Relaxed point defects in Zr3SnO8 (P-43m)

Each is one defect in a periodic cell, named by the atoms that it adds and removes. Nearby atoms may have rearranged, and its site needn't be the most stable one. Unless it was free, the lattice is the bulk crystal's, which may come from another functional.

One interstitial H atom (HO128Sn16Zr48, charge +1), loosely relaxed in r2SCAN:
193
Lattice="10.257 10.257 0 10.257 0 -10.257 0 10.257 -10.257" pbc="T T T"
Sn 10.267 10.266 -20.505
O 11.406 11.404 -19.366
O 14.266 14.264 -19.392
O 16.523 16.522 -19.362
O 19.374 19.373 -19.378
Zr 17.952 15.398 -17.956
Zr 15.4 17.951 -17.956
H 13.148 13.149 -17.623
O 13.718 13.717 -17.054
O 8.786 8.785 -16.86
O 11.761 11.76 -16.868
O 16.835 16.834 -16.824
O 16.401 14.201 -16.57
O 14.202 16.4 -16.57
O 11.407 9.129 -16.528
O 9.13 11.406 -16.528
O 14.265 11.378 -16.506
O 11.38 14.264 -16.505
O 19.365 16.531 -16.526
O 16.532 19.364 -16.526
Sn 10.249 5.135 -15.379
Zr 7.703 7.702 -15.377
Sn 5.136 10.247 -15.379
Sn 10.248 10.247 -15.387
Zr 17.952 12.814 -15.372
Zr 12.816 17.951 -15.372
Zr 12.773 12.772 -15.27
Sn 15.424 15.422 -15.349
O 14.202 14.201 -14.371
O 11.399 11.398 -14.253
O 11.4 6.27 -14.243
O 9.115 9.114 -14.242
O 14.245 9.106 -14.233
O 6.272 11.399 -14.243
O 16.523 11.408 -14.248
O 9.108 14.244 -14.233
O 19.365 14.244 -14.24
O 11.41 16.522 -14.249
O 16.552 16.551 -14.22
O 14.245 19.364 -14.24
O 8.789 6.609 -13.904
O 6.611 8.788 -13.904
O 11.733 8.781 -13.906
O 8.783 11.731 -13.906
O 13.904 11.714 -13.867
O 11.715 13.902 -13.866
O 16.835 13.946 -13.936
O 13.947 16.834 -13.937
Zr 7.703 5.137 -12.812
Zr 5.138 7.702 -12.812
Zr 10.259 7.695 -12.819
Zr 12.82 10.239 -12.802
Zr 7.696 10.258 -12.818
Zr 10.24 12.819 -12.802
Zr 15.4 12.814 -12.819
Zr 12.816 15.398 -12.82
O 13.913 13.912 -11.785
O 8.786 3.654 -11.729
O 6.61 6.609 -11.725
O 11.732 6.607 -11.732
O 3.655 8.785 -11.729
O 8.782 8.781 -11.733
O 13.914 8.786 -11.727
O 6.609 11.731 -11.732
O 11.734 11.733 -11.733
O 16.868 11.741 -11.742
O 8.788 13.913 -11.727
O 11.741 16.866 -11.742
O 11.407 3.985 -11.384
O 9.115 6.272 -11.4
O 14.245 6.28 -11.407
O 6.272 9.114 -11.4
O 11.401 9.12 -11.393
O 16.527 9.12 -11.394
O 3.986 11.406 -11.385
O 9.121 11.4 -11.393
O 14.248 11.409 -11.381
O 19.374 11.393 -11.397
O 6.281 14.244 -11.407
O 11.41 14.247 -11.381
O 16.532 14.244 -11.407
O 9.12 16.526 -11.394
O 14.245 16.531 -11.407
O 11.394 19.373 -11.397
Zr 7.699 2.56 -10.251
Sn 5.136 5.135 -10.267
Sn 10.248 5.127 -10.267
Zr 2.561 7.697 -10.252
Zr 7.696 7.695 -10.256
Zr 12.82 7.712 -10.274
Sn 5.127 10.247 -10.267
Sn 15.388 10.263 -10.25
Zr 7.713 12.819 -10.274
Zr 12.829 12.828 -10.257
Sn 10.264 15.387 -10.251
Sn 10.266 10.265 -10.249
O 9.131 3.985 -9.108
O 6.272 6.27 -9.114
O 11.399 6.26 -9.116
O 3.987 9.128 -9.108
O 9.121 9.12 -9.114
O 14.248 9.132 -9.104
O 6.262 11.398 -9.116
O 11.406 11.405 -9.108
O 16.538 11.396 -9.117
O 9.134 14.247 -9.104
O 14.247 14.245 -9.139
O 11.398 16.537 -9.117
O 8.782 1.479 -8.777
O 11.762 3.645 -8.753
O 6.611 3.65 -8.782
O 3.651 6.609 -8.782
O 8.783 6.608 -8.783
O 13.904 6.647 -8.8
O 1.481 8.781 -8.777
O 6.609 8.781 -8.782
O 11.734 8.78 -8.781
O 16.868 8.771 -8.773
O 8.781 11.733 -8.781
O 13.908 11.743 -8.771
O 3.647 11.76 -8.754
O 6.648 13.902 -8.799
O 11.745 13.907 -8.77
O 8.772 16.867 -8.773
Zr 7.699 0.005 -7.697
Zr 10.25 2.575 -7.682
Zr 7.691 5.129 -7.692
Zr 12.773 5.244 -7.741
Zr 0.007 7.697 -7.697
Zr 5.13 7.689 -7.692
Zr 10.24 7.712 -7.695
Zr 2.576 10.249 -7.681
Zr 7.713 10.239 -7.695
Zr 12.829 10.257 -7.686
Zr 5.245 12.772 -7.742
Zr 10.258 12.828 -7.686
Zr 15.385 12.818 -7.695
Zr 12.819 15.384 -7.695
O 6.61 1.474 -6.606
O 3.641 3.64 -6.617
O 8.764 3.652 -6.604
O 1.475 6.609 -6.606
O 6.605 6.604 -6.606
O 11.715 6.647 -6.611
O 13.913 8.728 -6.602
O 3.653 8.762 -6.604
O 8.788 8.787 -6.601
O 6.648 11.714 -6.611
O 11.744 11.743 -6.607
O 8.729 13.912 -6.602
O 6.262 3.984 -6.273
O 3.985 6.26 -6.273
O 9.108 6.28 -6.27
O 6.281 9.106 -6.269
O 11.41 9.132 -6.267
O 9.134 11.409 -6.267
O 14.247 11.375 -6.268
O 11.376 14.245 -6.268
Zr 7.691 2.565 -5.128
Sn 5.13 5.128 -5.128
Sn 10.233 5.137 -5.12
Zr 2.566 7.689 -5.128
Zr 7.691 7.69 -5.13
Sn 5.138 10.233 -5.12
Sn 10.264 10.263 -5.127
Zr 12.819 12.818 -5.13
O 3.985 3.984 -3.997
O 6.273 6.271 -3.985
O 9.121 9.12 -3.988
O 11.398 11.396 -3.977
O 6.605 3.651 -3.653
O 3.652 6.604 -3.653
O 8.787 6.604 -3.653
O 6.606 8.785 -3.652
O 3.652 1.474 -3.648
O 1.476 3.65 -3.647
O 11.742 8.771 -3.647
O 8.772 11.741 -3.647
Zr 2.561 0.005 -2.559
Zr 0.007 2.56 -2.559
Zr 5.13 2.565 -2.567
Zr 2.566 5.129 -2.567
Zr 7.691 5.127 -2.566
Zr 5.128 7.69 -2.566
Zr 10.254 7.699 -2.558
Zr 7.7 10.252 -2.558
O 1.48 1.479 -1.476
O 3.654 3.652 -1.495
O 6.605 6.604 -1.471
O 8.773 8.772 -1.485
Zr 2.576 2.575 -0.008
Sn 5.138 5.137 -0.024
Zr 7.7 7.699 -0.004

One interstitial H atom (HO128Sn16Zr48, charge -1), relaxed in r2SCAN:
193
Lattice="10.257 10.257 0 10.257 0 -10.257 0 10.257 -10.257" pbc="T T T"
Sn 15.367 15.369 -20.51
O 16.512 16.525 -19.379
O 19.357 19.401 -19.383
O 11.182 11.492 -19.277
O 14.262 14.262 -19.324
Zr 17.95 15.393 -17.95
Zr 15.414 12.856 -17.912
Zr 20.498 17.946 -17.946
O 8.758 8.78 -16.876
O 11.74 11.721 -16.857
O 16.87 16.874 -16.873
O 13.916 13.945 -16.824
O 11.373 9.083 -16.559
O 9.105 11.409 -16.511
O 14.261 11.444 -16.505
O 11.38 14.234 -16.533
O 16.535 14.261 -16.508
O 19.371 16.528 -16.525
O 14.259 16.551 -16.526
O 16.511 19.371 -16.52
Zr 7.691 7.699 -15.389
Sn 10.277 10.253 -15.415
Sn 15.368 10.259 -15.399
Zr 12.821 12.799 -15.404
Zr 17.95 12.819 -15.375
Sn 15.367 15.389 -15.38
O 9.128 9.122 -14.258
O 11.386 6.268 -14.245
O 14.248 9.107 -14.25
O 6.259 11.396 -14.233
O 11.385 11.387 -14.236
O 16.513 11.39 -14.243
O 9.129 14.243 -14.228
O 14.259 14.243 -14.218
O 19.371 14.243 -14.241
O 11.393 16.524 -14.245
O 16.522 16.524 -14.244
O 14.257 19.361 -14.24
O 8.77 6.609 -13.903
O 6.62 8.775 -13.903
O 11.742 8.773 -13.921
O 8.766 11.747 -13.897
O 13.893 11.733 -13.895
O 11.744 13.898 -13.909
O 16.87 13.896 -13.894
O 13.904 16.859 -13.909
Zr 7.692 5.123 -12.812
Zr 10.265 7.681 -12.831
Zr 17.939 10.249 -12.813
Zr 7.706 10.26 -12.821
Zr 12.818 10.251 -12.825
Zr 5.125 12.823 -12.813
Zr 10.257 12.817 -12.825
Zr 15.38 12.818 -12.818
Zr 20.498 12.822 -12.823
Zr 7.693 15.384 -12.819
Zr 12.825 15.37 -12.824
Zr 10.257 17.941 -12.827
Zr 15.399 17.941 -12.828
Zr 12.822 20.497 -12.814
O 8.759 3.635 -11.732
O 6.619 6.608 -11.737
O 11.742 6.59 -11.739
O 3.66 8.784 -11.728
O 8.788 8.773 -11.739
O 13.905 8.771 -11.741
O 6.652 11.749 -11.746
O 11.735 11.726 -11.733
O 16.852 11.726 -11.726
O 8.781 13.911 -11.726
O 13.901 13.901 -11.725
O 11.751 16.852 -11.736
O 4.089 11.429 -11.457
O 11.373 3.952 -11.429
O 9.128 6.253 -11.389
O 14.248 6.263 -11.404
O 6.279 9.113 -11.399
O 11.401 9.103 -11.408
O 16.515 9.111 -11.4
O 9.132 11.395 -11.397
O 14.235 11.393 -11.394
O 19.358 11.386 -11.367
O 6.264 14.242 -11.396
O 11.396 14.236 -11.401
O 16.512 14.248 -11.397
O 9.125 16.528 -11.403
O 14.257 16.529 -11.406
O 11.347 19.323 -11.445
Sn 10.278 5.096 -10.26
Zr 7.705 7.69 -10.252
Zr 12.818 7.686 -10.261
Zr 17.938 7.699 -10.263
Sn 0.035 10.241 -10.269
Sn 5.126 10.244 -10.267
Sn 10.267 10.247 -10.264
Sn 15.378 10.251 -10.261
Zr 7.697 12.815 -10.257
Zr 12.814 12.815 -10.255
Sn 10.257 15.379 -10.264
Zr 12.822 17.955 -10.271
Sn 5.121 5.129 -10.247
Zr 2.556 12.651 -10.236
Zr 17.93 12.817 -10.242
H 2.556 10.524 -9.995
O 9.105 4.001 -9.103
O 6.258 6.279 -9.116
O 11.384 6.276 -9.125
O 4.087 9.056 -9.084
O 9.131 9.114 -9.117
O 14.234 9.118 -9.119
O 6.267 11.391 -9.121
O 11.389 11.396 -9.116
O 16.479 11.407 -9.105
O 14.232 14.243 -9.114
O 9.124 14.25 -9.107
O 11.387 16.517 -9.116
O 6.584 3.667 -8.774
O 11.74 3.654 -8.79
O 3.631 6.6 -8.788
O 8.765 6.615 -8.764
O 13.892 6.615 -8.778
O 1.441 8.755 -8.813
O 6.651 8.766 -8.763
O 11.735 8.779 -8.786
O 16.851 8.785 -8.785
O 8.774 11.736 -8.776
O 13.884 11.743 -8.769
O 6.629 13.908 -8.773
O 11.731 13.899 -8.779
O 8.762 16.874 -8.783
O 8.664 1.537 -8.717
O 3.695 11.821 -8.689
Zr 2.556 10.275 -7.856
Zr 5.115 2.57 -7.685
Zr 10.229 2.586 -7.669
Zr 7.678 5.139 -7.688
Zr 12.82 5.107 -7.713
Zr 5.124 7.699 -7.689
Zr 10.257 7.687 -7.694
Zr 15.38 7.693 -7.694
Zr 7.697 10.255 -7.697
Zr 12.814 10.257 -7.697
Zr 17.93 10.27 -7.694
Zr 10.249 12.822 -7.69
Zr 12.808 15.383 -7.703
O 6.584 1.48 -6.587
O 3.629 3.654 -6.601
O 8.742 3.679 -6.576
O 1.471 6.594 -6.612
O 6.615 6.607 -6.597
O 11.742 6.602 -6.614
O 3.63 8.802 -6.628
O 8.78 8.786 -6.601
O 13.9 8.786 -6.611
O 6.628 11.738 -6.603
O 11.731 11.733 -6.613
O 8.773 13.909 -6.603
O 6.236 3.987 -6.267
O 3.99 6.281 -6.28
O 9.128 6.284 -6.268
O 6.263 9.115 -6.27
O 11.396 9.11 -6.275
O 9.124 11.405 -6.262
O 14.232 11.398 -6.269
O 11.382 14.238 -6.274
Zr 2.563 7.702 -5.156
Sn 5.121 0.008 -5.126
Zr 7.679 2.567 -5.116
Sn 5.109 5.134 -5.121
Sn 10.252 5.126 -5.129
Zr 7.692 7.693 -5.127
Zr 12.825 7.688 -5.142
Sn 10.257 10.248 -5.133
Zr 12.808 12.809 -5.129
Sn 10.254 15.384 -5.128
O 3.991 3.974 -3.974
O 6.26 6.268 -3.987
O 9.125 9.108 -3.984
O 11.387 11.396 -3.996
O 3.632 1.466 -3.655
O 1.472 3.643 -3.661
O 3.643 6.594 -3.66
O 8.77 6.598 -3.657
O 11.751 8.775 -3.659
O 6.616 3.658 -3.647
O 6.611 8.77 -3.648
O 8.762 11.728 -3.638
Zr 2.563 5.098 -2.552
Zr 5.123 7.681 -2.574
O 1.44 1.442 -1.503
O 3.631 3.628 -1.453
O 6.612 6.607 -1.485
O 8.754 8.761 -1.493

One interstitial H atom (HO128Sn16Zr48, atomic moments summing to 0.6 μB), relaxed in r2SCAN:
193
Lattice="10.257 10.257 0 10.257 0 -10.257 0 10.257 -10.257" pbc="T T T"
O 11.343 11.419 -19.352
O 14.247 14.247 -19.37
O 16.524 16.528 -19.373
O 19.37 19.372 -19.367
Zr 12.821 10.259 -17.949
Zr 15.39 12.825 -17.946
Zr 17.949 15.387 -17.948
Zr 20.509 17.949 -17.946
O 8.775 8.781 -16.862
O 11.738 11.734 -16.861
O 13.907 13.909 -16.862
O 16.866 16.867 -16.865
O 11.395 9.116 -16.525
O 9.115 11.401 -16.525
O 14.247 11.401 -16.524
O 11.394 14.243 -16.527
O 16.525 14.246 -16.524
O 14.247 16.53 -16.525
O 19.374 16.527 -16.525
O 16.524 19.375 -16.525
Sn 10.258 5.13 -15.384
Zr 7.694 7.695 -15.385
Sn 10.259 10.261 -15.386
Zr 12.822 12.823 -15.384
Zr 17.949 12.823 -15.384
Sn 15.383 15.387 -15.384
O 11.398 6.271 -14.243
O 9.121 9.119 -14.244
O 14.246 9.117 -14.244
O 6.269 11.4 -14.241
O 11.398 11.399 -14.242
O 16.524 11.399 -14.243
O 9.119 14.246 -14.242
O 14.247 14.246 -14.241
O 19.374 14.246 -14.244
O 11.394 16.53 -14.241
O 16.527 16.527 -14.244
O 14.249 19.374 -14.242
O 8.779 6.61 -13.904
O 6.613 8.78 -13.907
O 11.739 8.779 -13.905
O 8.779 11.739 -13.906
O 13.906 11.737 -13.905
O 11.738 13.908 -13.905
O 16.866 13.906 -13.903
O 13.908 16.865 -13.906
Zr 7.694 5.129 -12.819
Zr 5.135 7.691 -12.823
Zr 10.261 7.694 -12.82
Zr 7.701 10.259 -12.822
Zr 12.822 10.258 -12.819
Zr 17.944 10.258 -12.821
Zr 5.134 12.823 -12.82
Zr 10.259 12.823 -12.82
Zr 15.384 12.823 -12.819
Zr 20.509 12.825 -12.822
Zr 12.822 15.388 -12.819
O 8.775 3.652 -11.733
O 6.613 6.607 -11.734
O 11.739 6.609 -11.735
O 3.649 8.773 -11.741
O 8.784 8.78 -11.734
O 13.906 8.778 -11.736
O 6.625 11.736 -11.734
O 11.739 11.739 -11.735
O 16.862 11.736 -11.734
O 8.779 13.909 -11.734
O 13.906 13.909 -11.733
O 11.742 16.868 -11.734
O 11.395 3.989 -11.398
O 9.121 6.27 -11.395
O 14.246 6.27 -11.397
O 6.276 9.111 -11.403
O 11.401 9.117 -11.396
O 16.519 9.116 -11.397
O 4.037 11.418 -11.409
O 9.126 11.4 -11.397
O 14.244 11.4 -11.396
O 19.37 11.404 -11.399
O 6.27 14.244 -11.397
O 11.398 14.248 -11.396
O 16.524 14.246 -11.396
O 9.118 16.529 -11.397
O 14.249 16.529 -11.397
O 11.351 19.357 -11.414
Zr 12.822 2.565 -10.255
Sn 5.129 5.131 -10.254
Sn 10.259 5.128 -10.253
Zr 2.564 7.695 -10.256
Zr 7.701 7.692 -10.255
Zr 12.822 7.695 -10.256
Zr 17.944 7.693 -10.256
Sn 5.151 10.254 -10.26
Sn 10.262 10.258 -10.256
Sn 15.382 10.258 -10.256
Sn 20.496 10.257 -10.257
Zr 7.698 12.823 -10.256
Zr 12.821 12.823 -10.255
Zr 17.942 12.824 -10.255
Sn 10.257 15.387 -10.255
H 2.566 10.269 -10.247
O 9.115 3.989 -9.114
O 6.269 6.273 -9.114
O 11.398 6.272 -9.115
O 4.037 9.104 -9.097
O 9.125 9.117 -9.114
O 14.244 9.118 -9.115
O 6.265 11.404 -9.11
O 11.397 11.401 -9.113
O 16.516 11.401 -9.113
O 9.118 14.246 -9.115
O 14.243 14.248 -9.114
O 11.395 16.528 -9.115
O 8.755 1.485 -8.772
O 6.605 3.654 -8.776
O 11.738 3.653 -8.78
O 3.646 6.612 -8.778
O 8.779 6.608 -8.775
O 13.905 6.609 -8.777
O 1.482 8.772 -8.768
O 6.625 8.78 -8.778
O 11.739 8.779 -8.775
O 16.862 8.78 -8.777
O 8.777 11.738 -8.776
O 13.902 11.74 -8.774
O 3.635 11.754 -8.759
O 6.611 13.91 -8.778
O 11.736 13.909 -8.776
O 8.774 16.865 -8.778
Zr 5.126 2.567 -7.69
Zr 10.251 2.567 -7.69
Zr 2.564 5.131 -7.691
Zr 7.692 5.13 -7.69
Zr 12.822 5.13 -7.691
Zr 5.134 7.694 -7.691
Zr 10.259 7.694 -7.691
Zr 15.384 7.694 -7.691
Zr 7.698 10.258 -7.691
Zr 12.821 10.259 -7.691
Zr 17.942 10.259 -7.69
Zr 10.257 12.823 -7.691
O 6.605 1.481 -6.603
O 3.647 3.652 -6.605
O 8.772 3.653 -6.604
O 1.478 6.608 -6.606
O 6.613 6.609 -6.605
O 11.738 6.609 -6.606
O 3.647 8.782 -6.606
O 8.779 8.78 -6.605
O 13.906 8.781 -6.605
O 6.611 11.735 -6.604
O 11.736 11.738 -6.605
O 8.777 13.907 -6.607
O 6.266 3.99 -6.267
O 3.992 6.274 -6.27
O 9.119 6.272 -6.268
O 6.27 9.117 -6.27
O 11.398 9.118 -6.266
O 9.118 11.399 -6.268
O 14.243 11.4 -6.265
O 11.396 14.245 -6.268
Sn 5.129 0.003 -5.126
Zr 2.564 2.566 -5.126
Zr 7.692 2.568 -5.127
Sn 5.126 5.131 -5.127
Sn 10.258 5.13 -5.127
Zr 2.565 7.694 -5.128
Zr 7.694 7.693 -5.127
Zr 12.822 7.695 -5.126
Sn 5.129 10.257 -5.128
Sn 10.257 10.259 -5.127
O 3.992 3.987 -3.983
O 6.267 6.271 -3.987
O 9.118 9.116 -3.985
O 11.395 11.4 -3.986
O 3.646 1.479 -3.645
O 1.479 3.651 -3.648
O 6.613 3.652 -3.648
O 3.649 6.608 -3.648
O 8.774 6.607 -3.65
O 6.608 8.779 -3.65
O 11.741 8.781 -3.646
O 8.774 11.736 -3.649
Zr 2.564 0.001 -2.562
Zr 2.565 5.129 -2.563
Zr 7.694 5.13 -2.564
Zr 5.128 7.693 -2.564
Zr 10.253 7.693 -2.564
O 1.483 1.489 -1.486
O 3.647 3.651 -1.475
O 6.608 6.607 -1.478
O 8.762 8.779 -1.478
Sn 5.129 5.129 0

One interstitial Cu atom (CuO64Sn8Zr24, charge +3, atomic moments summing to 1.9 μB), loosely relaxed in r2SCAN:
97
Lattice="10.257 0 0 0 10.257 0 0 0 10.257" pbc="T T T"
Sn 0.042 0.035 0.041
O 6.311 1.142 1.125
O 4.005 4.04 1.102
O 9.129 9.134 1.149
O 1.284 1.052 1.233
O 9.191 3.994 1.196
O 1.161 6.143 1.164
O 6.279 6.262 1.169
O 3.976 9.147 1.161
O 3.775 1.535 1.362
O 6.695 3.665 1.441
O 8.785 6.609 1.438
O 1.456 8.641 1.45
O 8.798 1.466 1.47
O 1.545 3.529 1.55
O 3.664 6.664 1.461
O 6.604 8.778 1.474
Cu 2.549 2.292 2.539
Zr 5.325 2.594 2.503
Zr 10.047 2.612 2.641
Zr 7.689 5.187 2.561
Zr 2.56 5.259 2.565
Zr 5.18 7.657 2.557
Zr 10.21 7.659 2.565
Zr 2.579 9.94 2.56
Zr 7.696 10.225 2.564
O 3.555 3.513 3.555
O 6.605 1.465 3.655
O 8.68 3.675 3.693
O 6.593 6.601 3.697
O 1.467 6.673 3.658
O 3.687 8.637 3.677
O 8.803 8.792 3.67
O 1.364 1.547 3.753
O 3.885 1.047 3.875
O 6.18 3.981 3.938
O 9.084 1.156 4.011
O 1.105 4.054 4.012
O 3.959 6.138 3.961
O 9.104 6.269 3.956
O 6.271 9.131 3.985
O 1.174 9.156 3.965
Sn 5.093 0.023 5.093
Sn 10.255 0.002 5.122
Zr 7.694 7.725 5.147
Zr 7.662 2.556 5.176
Sn 5.171 5.153 5.171
Sn 10.216 5.169 5.166
Zr 2.562 7.657 5.176
Zr 2.497 2.599 5.321
O 6.241 1.163 6.242
O 3.934 3.984 6.179
O 1.12 1.147 6.292
O 9.097 3.978 6.287
O 1.174 6.264 6.276
O 6.297 6.306 6.296
O 3.979 9.129 6.263
O 9.114 9.135 6.274
O 3.654 1.464 6.595
O 8.752 1.488 6.633
O 6.567 3.71 6.571
O 3.698 6.601 6.594
O 8.812 6.606 6.578
O 1.464 8.782 6.593
O 6.607 8.8 6.61
O 1.438 3.667 6.694
Zr 5.169 2.557 7.661
Zr 10.212 2.555 7.715
Zr 2.565 5.183 7.686
Zr 7.69 5.161 7.696
Zr 5.144 7.723 7.696
Zr 10.241 7.726 7.695
Zr 2.561 10.225 7.689
Zr 7.692 10.246 7.697
O 3.69 3.668 8.678
O 1.47 1.466 8.775
O 6.623 1.49 8.76
O 8.82 3.709 8.819
O 1.435 6.601 8.787
O 6.58 6.609 8.807
O 3.658 8.784 8.789
O 8.775 8.797 8.777
O 4.004 1.148 9.077
O 9.141 1.162 9.144
O 6.289 3.985 9.101
O 3.96 6.265 9.101
O 9.09 6.305 9.093
O 1.143 9.132 9.122
O 6.268 9.134 9.12
O 1.196 3.984 9.193
Zr 2.632 2.596 10.049
Zr 7.719 2.558 10.214
Sn 10.216 5.145 10.21
Sn 5.158 5.162 10.224
Zr 2.568 7.658 10.204
Zr 7.692 7.725 10.241
Sn 5.128 0.015 10.255

One interstitial Cu atom (CuO64Sn8Zr24, charge -1), loosely relaxed in r2SCAN:
97
Lattice="10.257 0 0 0 10.257 0 0 0 10.257" pbc="T T T"
Sn 0.026 5.104 0.043
Sn 5.122 5.146 0.012
O 1.121 1.134 1.131
O 6.239 1.146 1.145
O 3.971 4.001 1.147
O 6.312 6.264 1.134
O 3.977 9.144 1.139
O 9.117 9.087 1.14
O 9.07 3.965 1.168
O 1.175 6.299 1.177
O 1.375 3.726 1.306
O 8.745 1.431 1.437
O 3.716 6.624 1.417
O 8.821 6.574 1.43
O 3.637 1.486 1.486
O 6.607 3.656 1.481
O 1.471 8.759 1.481
O 6.604 8.779 1.456
Zr 10.144 2.55 2.553
Cu 2.516 2.612 2.615
Zr 5.232 2.579 2.58
Zr 2.576 5.236 2.568
Zr 7.711 5.16 2.588
Zr 5.137 7.713 2.565
Zr 10.224 7.669 2.593
Zr 2.544 10.149 2.569
Zr 7.672 10.244 2.571
O 6.543 6.615 3.644
O 3.647 8.781 3.649
O 8.766 8.826 3.642
O 1.369 1.296 3.724
O 6.603 1.477 3.656
O 8.855 3.702 3.701
O 1.408 6.532 3.714
O 3.85 3.763 3.752
O 1.282 3.86 3.871
O 9.022 6.344 3.946
O 3.97 1.156 4.002
O 9.068 1.171 3.972
O 6.387 4.007 4.011
O 3.942 6.32 3.961
O 1.12 9.012 4.008
O 6.254 9.128 3.982
Sn 0.029 0.038 5.104
Sn 5.117 0.014 5.144
Sn 0.037 5.097 5.096
Sn 5.086 5.1 5.101
Zr 7.707 7.675 5.115
Zr 2.572 2.568 5.236
Zr 7.711 2.586 5.162
Zr 2.541 7.67 5.158
O 6.285 6.242 6.241
O 9.14 9.106 6.241
O 6.313 1.131 6.263
O 1.173 1.184 6.296
O 9.021 3.943 6.342
O 3.939 3.956 6.313
O 3.994 9.072 6.258
O 1.193 6.359 6.352
O 1.405 3.719 6.538
O 3.719 1.409 6.623
O 8.82 1.43 6.58
O 6.541 3.644 6.617
O 3.706 6.562 6.567
O 8.776 6.614 6.617
O 1.48 8.842 6.614
O 6.614 8.771 6.605
Zr 5.134 2.562 7.709
Zr 10.224 2.589 7.674
Zr 7.705 5.113 7.675
Zr 2.54 5.158 7.671
Zr 0.019 7.675 7.673
Zr 5.152 7.666 7.667
Zr 2.569 10.246 7.705
Zr 7.716 10.236 7.667
O 1.474 1.484 8.756
O 6.6 1.451 8.781
O 3.643 3.649 8.774
O 8.762 3.642 8.823
O 1.483 6.617 8.834
O 6.613 6.598 8.773
O 3.679 8.776 8.772
O 8.8 8.779 8.781
O 1.117 4.01 9.02
O 3.978 1.142 9.146
O 9.115 1.141 9.092
O 6.252 3.973 9.131
O 9.143 6.241 9.109
O 3.993 6.259 9.079
O 1.164 9.128 9.129
O 6.289 9.101 9.107
Zr 2.543 2.57 10.152
Zr 7.674 2.568 10.246
Zr 2.57 7.705 10.242
Zr 7.714 7.665 10.237
Sn 5.146 10.239 10.239
Sn 10.234 10.251 10.25

One interstitial Cu atom (CuO64Sn8Zr24, atomic moments summing to 0.8 μB), loosely relaxed in r2SCAN:
97
Lattice="10.257 0 0 0 10.257 0 0 0 10.257" pbc="T T T"
Sn 0.014 5.113 0.032
Sn 5.128 5.138 0.004
O 1.133 1.138 1.134
O 6.261 1.144 1.143
O 3.976 3.994 1.139
O 9.082 3.965 1.146
O 6.298 6.266 1.139
O 3.98 9.125 1.141
O 9.116 9.095 1.142
O 1.169 6.293 1.151
O 8.755 1.441 1.445
O 1.405 3.709 1.389
O 3.696 6.624 1.435
O 3.668 1.459 1.46
O 6.615 3.659 1.471
O 8.805 6.585 1.47
O 1.469 8.758 1.475
O 6.603 8.78 1.458
Zr 10.14 2.55 2.554
Cu 2.538 2.599 2.605
Zr 5.234 2.568 2.569
Zr 7.697 5.147 2.576
Zr 2.576 5.245 2.56
Zr 5.148 7.7 2.564
Zr 10.236 7.687 2.579
Zr 2.557 10.151 2.565
Zr 7.683 10.233 2.567
O 6.592 6.611 3.644
O 8.77 8.784 3.645
O 1.398 1.377 3.708
O 6.613 1.469 3.658
O 3.768 3.731 3.723
O 8.809 3.681 3.68
O 1.433 6.581 3.688
O 3.653 8.769 3.654
O 3.974 1.147 3.996
O 9.079 1.148 3.97
O 1.188 3.95 3.959
O 6.333 3.99 3.993
O 3.969 6.307 3.966
O 9.088 6.284 3.999
O 1.136 9.067 3.994
O 6.263 9.118 3.977
Sn 0.018 0.029 5.112
Sn 5.124 0.005 5.137
Zr 7.697 2.574 5.148
Sn 0.023 5.108 5.108
Sn 5.095 5.104 5.106
Zr 2.552 7.686 5.148
Zr 7.697 7.682 5.128
Zr 2.573 2.56 5.246
O 6.301 1.138 6.265
O 1.169 1.156 6.292
O 3.967 3.96 6.302
O 9.086 3.997 6.282
O 1.131 6.294 6.29
O 6.26 6.254 6.253
O 3.987 9.085 6.262
O 9.127 9.124 6.255
O 3.701 1.426 6.623
O 8.805 1.471 6.59
O 6.591 3.644 6.613
O 1.431 3.693 6.588
O 3.655 6.583 6.587
O 8.758 6.626 6.628
O 1.48 8.792 6.614
O 6.607 8.775 6.601
Zr 5.147 2.562 7.698
Zr 10.236 2.578 7.688
Zr 2.552 5.147 7.687
Zr 7.696 5.127 7.681
Zr 0 7.684 7.682
Zr 5.138 7.673 7.674
Zr 2.567 10.235 7.698
Zr 7.707 10.244 7.674
O 1.471 1.477 8.756
O 6.602 1.454 8.78
O 8.768 3.645 8.782
O 3.65 3.652 8.763
O 1.481 6.615 8.788
O 6.607 6.596 8.776
O 3.674 8.779 8.778
O 8.793 8.781 8.781
O 3.98 1.143 9.127
O 9.116 1.143 9.098
O 1.134 3.994 9.077
O 6.261 3.972 9.121
O 3.986 6.262 9.091
O 9.128 6.255 9.124
O 1.159 9.122 9.123
O 6.282 9.105 9.109
Zr 2.557 2.565 10.152
Zr 7.684 2.565 10.233
Zr 2.568 7.698 10.234
Zr 7.705 7.674 10.245
Sn 5.136 10.247 10.248
Sn 10.245 10.253 10.254
